Relaxed surfaces of Co5Ge7Rh16 (P4/mmm)

Miller indices refer to the conventional cell with roughly a = 5.8 Å, c = 11.6 Å. A slab's termination, or an adsorbate's site, needn't be the most stable one. Unless it was free, the lattice is the bulk crystal's, which may come from another functional.

A (001) slab (Co5Ge7Rh16, net moment 18.2 μB), relaxed in r2SCAN with the first 14 atoms held:
28
Lattice="5.8352 0 0 0 5.8352 0 0 0 24.5495" pbc="T T F"
Rh 1.459 1.459 5.995
Rh 4.377 1.459 5.995
Rh 1.459 4.377 5.995
Rh 4.377 4.377 5.995
Co 2.918 0 7.334
Co 0 2.918 7.334
Ge 0 0 7.398
Ge 2.918 2.918 7.4
Rh 1.458 1.458 8.882
Rh 4.377 1.458 8.882
Rh 1.458 4.377 8.882
Rh 4.377 4.377 8.882
Ge 2.918 0 10.293
Ge 0 2.918 10.293
Rh 1.465 1.465 11.727
Rh 4.37 1.465 11.727
Rh 1.465 4.37 11.727
Rh 4.37 4.37 11.727
Co 0 0 13.191
Co 2.918 0 13.186
Co 0 2.918 13.186
Ge 2.918 2.918 13.245
Rh 1.458 1.458 14.698
Rh 4.377 1.458 14.698
Rh 1.458 4.377 14.698
Rh 4.377 4.377 14.698
Ge 2.918 0 15.96
Ge 0 2.918 15.96

A (001) slab (Co5Ge7Rh16, net moment 18.2 μB), relaxed in r2SCAN with the first 14 atoms held:
28
Lattice="5.8352 0 0 0 5.8352 0 0 0 24.5495" pbc="T T F"
Ge 2.918 0 6.083
Ge 0 2.918 6.083
Rh 1.462 1.462 7.348
Rh 4.373 1.462 7.348
Rh 1.462 4.373 7.348
Rh 4.373 4.373 7.348
Co 0 0 8.838
Co 2.918 0 8.838
Co 0 2.918 8.838
Ge 2.918 2.918 8.838
Rh 1.464 1.464 10.321
Rh 4.371 1.464 10.321
Rh 1.464 4.371 10.321
Rh 4.371 4.371 10.321
Ge 2.918 0 11.744
Ge 0 2.918 11.744
Rh 1.46 1.46 13.169
Rh 4.375 1.46 13.169
Rh 1.46 4.375 13.169
Rh 4.375 4.375 13.169
Ge 0 0 14.647
Co 2.918 0 14.714
Co 0 2.918 14.714
Ge 2.918 2.918 14.65
Rh 1.458 1.458 16.053
Rh 4.377 1.458 16.053
Rh 1.458 4.377 16.053
Rh 4.377 4.377 16.053

A (001) slab with N added as an adsorbate (Co10Ge14NRh32, net moment 34.6 μB), relaxed in r2SCAN with the first 28 atoms held:
57
Lattice="5.8352 5.8352 0 -5.8352 5.8352 0 0 0 24.5495" pbc="T T F"
Ge 0 2.918 6.083
Ge -2.918 5.835 6.083
Ge 2.918 5.835 6.083
Ge 0 8.753 6.083
Rh -1.462 1.462 7.348
Rh 1.462 1.462 7.348
Rh -4.373 4.373 7.348
Rh -1.462 4.373 7.348
Rh 1.462 4.373 7.348
Rh 4.373 4.373 7.348
Rh -1.462 7.297 7.348
Rh 1.462 7.297 7.348
Co 0 0 8.838
Ge -2.918 2.918 8.838
Co 0 2.918 8.838
Ge 2.918 2.918 8.838
Co -2.918 5.835 8.838
Co 0 5.835 8.838
Co 2.918 5.835 8.838
Co 0 8.753 8.838
Rh -1.464 1.464 10.321
Rh 1.464 1.464 10.321
Rh -4.371 4.371 10.321
Rh -1.464 4.371 10.321
Rh 1.464 4.371 10.321
Rh 4.371 4.371 10.321
Rh -1.464 7.299 10.321
Rh 1.464 7.299 10.321
Ge 0 2.918 11.748
Ge -2.918 5.835 11.734
Ge 2.918 5.835 11.734
Ge 0 8.753 11.745
Rh -4.374 4.377 13.164
Rh -1.464 4.378 13.168
Rh 1.464 4.378 13.168
Rh 4.374 4.377 13.164
Rh -4.371 7.293 13.168
Rh -1.461 7.294 13.164
Rh 1.461 7.294 13.164
Rh 4.371 7.293 13.168
Co 0 2.918 14.616
Ge 0 5.845 14.64
Ge -2.906 8.753 14.645
Ge 2.906 8.753 14.645
Ge 0 11.661 14.64
Co -2.918 5.835 14.71
Co 2.918 5.835 14.71
Co 0 8.753 14.715
Rh -4.367 4.389 16.048
Rh 4.367 4.389 16.048
Rh -1.468 7.282 16.048
Rh 1.468 7.282 16.048
Rh -1.433 1.484 16.09
Rh 1.433 1.484 16.09
Rh -1.433 4.351 16.09
Rh 1.433 4.351 16.09
N 0 2.918 16.495

A (001) slab with O added as an adsorbate (Co10Ge14ORh32, net moment 37.1 μB), relaxed in r2SCAN with the first 28 atoms held:
57
Lattice="5.8352 5.8352 0 -5.8352 5.8352 0 0 0 24.5495" pbc="T T F"
Ge 0 2.918 6.083
Ge -2.918 5.835 6.083
Ge 2.918 5.835 6.083
Ge 0 8.753 6.083
Rh -1.462 1.462 7.348
Rh 1.462 1.462 7.348
Rh -4.373 4.373 7.348
Rh -1.462 4.373 7.348
Rh 1.462 4.373 7.348
Rh 4.373 4.373 7.348
Rh -1.462 7.297 7.348
Rh 1.462 7.297 7.348
Co 0 0 8.838
Ge -2.918 2.918 8.838
Co 0 2.918 8.838
Ge 2.918 2.918 8.838
Co -2.918 5.835 8.838
Co 0 5.835 8.838
Co 2.918 5.835 8.838
Co 0 8.753 8.838
Rh -1.464 1.464 10.321
Rh 1.464 1.464 10.321
Rh -4.371 4.371 10.321
Rh -1.464 4.371 10.321
Rh 1.464 4.371 10.321
Rh 4.371 4.371 10.321
Rh -1.464 7.299 10.321
Rh 1.464 7.299 10.321
Ge 0 2.918 11.742
Ge -2.918 5.835 11.743
Ge 2.918 5.835 11.743
Ge 0 8.753 11.744
Rh -1.453 1.467 13.18
Rh 1.453 1.467 13.18
Rh -4.372 4.379 13.163
Rh -1.453 4.368 13.18
Rh 1.453 4.368 13.18
Rh 4.372 4.379 13.163
Rh -1.463 7.292 13.163
Rh 1.463 7.292 13.163
Ge 0 0.002 14.639
Ge -2.915 2.918 14.643
Ge 2.915 2.918 14.643
Ge 0 5.834 14.639
Co 0 2.918 14.725
Co -2.918 5.835 14.71
Co 2.918 5.835 14.71
Co 0 8.753 14.692
Rh -1.454 7.298 16.034
Rh 1.454 7.298 16.034
Rh -1.454 10.208 16.034
Rh 1.454 10.208 16.034
Rh -1.475 4.396 16.106
Rh 1.475 4.396 16.106
Rh -4.36 7.274 16.106
Rh 4.36 7.274 16.106
O 0 2.918 16.778

A (001) slab with O added as an adsorbate (Co10Ge14ORh32, net moment 35.7 μB), relaxed in r2SCAN with the first 28 atoms held:
57
Lattice="5.8352 5.8352 0 -5.8352 5.8352 0 0 0 24.5495" pbc="T T F"
Ge 0 2.918 6.083
Ge -2.918 5.835 6.083
Ge 2.918 5.835 6.083
Ge 0 8.753 6.083
Rh -1.462 1.462 7.348
Rh 1.462 1.462 7.348
Rh -4.373 4.373 7.348
Rh -1.462 4.373 7.348
Rh 1.462 4.373 7.348
Rh 4.373 4.373 7.348
Rh -1.462 7.297 7.348
Rh 1.462 7.297 7.348
Co 0 0 8.838
Ge -2.918 2.918 8.838
Co 0 2.918 8.838
Ge 2.918 2.918 8.838
Co -2.918 5.835 8.838
Co 0 5.835 8.838
Co 2.918 5.835 8.838
Co 0 8.753 8.838
Rh -1.464 1.464 10.321
Rh 1.464 1.464 10.321
Rh -4.371 4.371 10.321
Rh -1.464 4.371 10.321
Rh 1.464 4.371 10.321
Rh 4.371 4.371 10.321
Rh -1.464 7.299 10.321
Rh 1.464 7.299 10.321
Ge 0 2.918 11.734
Ge 0 8.753 11.734
Ge -2.918 5.835 11.756
Ge 2.918 5.835 11.761
Rh -1.442 1.477 13.161
Rh 1.458 1.461 13.173
Rh -1.458 4.374 13.173
Rh 1.442 4.358 13.161
Rh -1.458 7.296 13.173
Rh 1.442 7.312 13.161
Rh -1.442 10.193 13.161
Rh 1.458 10.209 13.173
Ge 0.014 5.835 14.649
Co 2.918 5.835 14.551
Ge 5.821 5.835 14.649
Co 0 2.918 14.743
Ge 2.918 2.931 14.65
Co -2.918 5.835 14.701
Ge 2.918 8.739 14.65
Co 0 8.753 14.743
Rh -4.376 4.378 16.043
Rh -1.46 4.378 16.043
Rh -4.376 7.292 16.043
Rh -1.46 7.292 16.043
Rh 1.499 4.418 16.093
Rh 4.336 4.418 16.093
Rh 1.499 7.252 16.093
Rh 4.336 7.252 16.093
O 2.918 5.835 16.943
